Relaxed structures from a DFT study of these cases:
- bulk polar (Pca21) Hf0.5Zr0.5O2; ordered alloy, stress-free
- bulk fcc Cu; stress-free
- a shorted capacitor of polar (Pca21) Hf0.5Zr0.5O2 (001) between Cu(001) electrodes; 8 cation planes thick, ordered alloy, fcc Cu strained to fit the film, abrupt single-domain model

They can include metastable forms, forms that only their symmetry keeps from distorting, and reference structures, such as a clean host or a free molecule. Many lattices were held, and may come from another functional. Learned potentials proposed many of the starting structures, and made any amorphous part.

A periodic stack of film and electrode (24 Cu, 8 Hf, 32 O and 8 Zr atoms), relaxed in r2SCAN+rVV10 with its third lattice vector free:
72
Lattice="0.0015 5.0351 0 -5.2453 0 0 -0.5988 2.4993 31.3801" pbc="T T T"
O -1.91 0.922 0.601
O -4.545 1.584 0.624
O -1.237 3.563 1.246
O -3.882 3.988 1.246
Hf -5.07 2.59 2.491
Zr -2.449 4.987 2.495
O -0.679 0.901 3.182
O -3.309 1.653 3.16
O -1.378 3.581 3.749
O -4.023 3.988 3.752
Zr -2.788 2.617 5.035
Hf -0.166 4.938 5.027
O -1.937 0.878 5.677
O -4.566 1.623 5.704
O -1.221 3.574 6.287
O -3.866 3.987 6.286
Hf -5.071 2.619 7.554
Zr -2.449 4.962 7.561
O -0.673 0.904 8.228
O -3.3 1.66 8.202
O -1.371 3.58 8.815
O -4.016 3.996 8.816
Zr -2.79 2.612 10.089
Hf -5.415 4.947 10.081
O -1.951 0.865 10.712
O -4.579 1.643 10.734
O -1.228 3.57 11.349
O -3.873 3.997 11.348
Hf -5.062 2.615 12.596
Zr -2.441 4.966 12.609
O -3.258 1.705 13.181
O -0.627 5.889 13.201
O -1.347 3.553 13.888
O -3.995 4.011 13.889
Zr -2.809 2.618 15.114
Hf -5.438 4.94 15.101
O -4.66 1.72 15.582
O -2.03 5.829 15.554
O -1.301 3.539 16.459
O -3.951 4.048 16.459
Hf -5.053 2.547 17.524
Zr -2.437 5.026 17.561
O -3.22 1.798 17.886
O -0.608 5.81 17.907
Cu -0.795 3.764 19.94
Cu -0.81 6.296 19.92
Cu -3.436 6.356 19.921
Cu -3.432 3.837 19.962
Cu -2.115 5.073 21.645
Cu -4.74 2.53 21.659
Cu -2.11 2.532 21.67
Cu -4.739 5.076 21.671
Cu -3.427 3.803 23.389
Cu -0.803 3.803 23.39
Cu -3.424 6.32 23.417
Cu -0.803 6.316 23.417
Cu -4.741 2.547 25.136
Cu -2.117 2.547 25.137
Cu -4.734 5.049 25.141
Cu -2.114 5.049 25.14
Cu -3.427 3.796 26.906
Cu -0.806 3.789 26.907
Cu -3.426 6.316 26.858
Cu -0.805 6.313 26.856
Cu -4.724 2.584 28.629
Cu -2.129 2.579 28.636
Cu -4.756 5.013 28.618
Cu -2.104 5.007 28.615
O -4.759 6.305 30.111
O -2.132 6.298 30.111
Zr -3.395 5.193 31.357
Hf -0.771 7.353 31.377
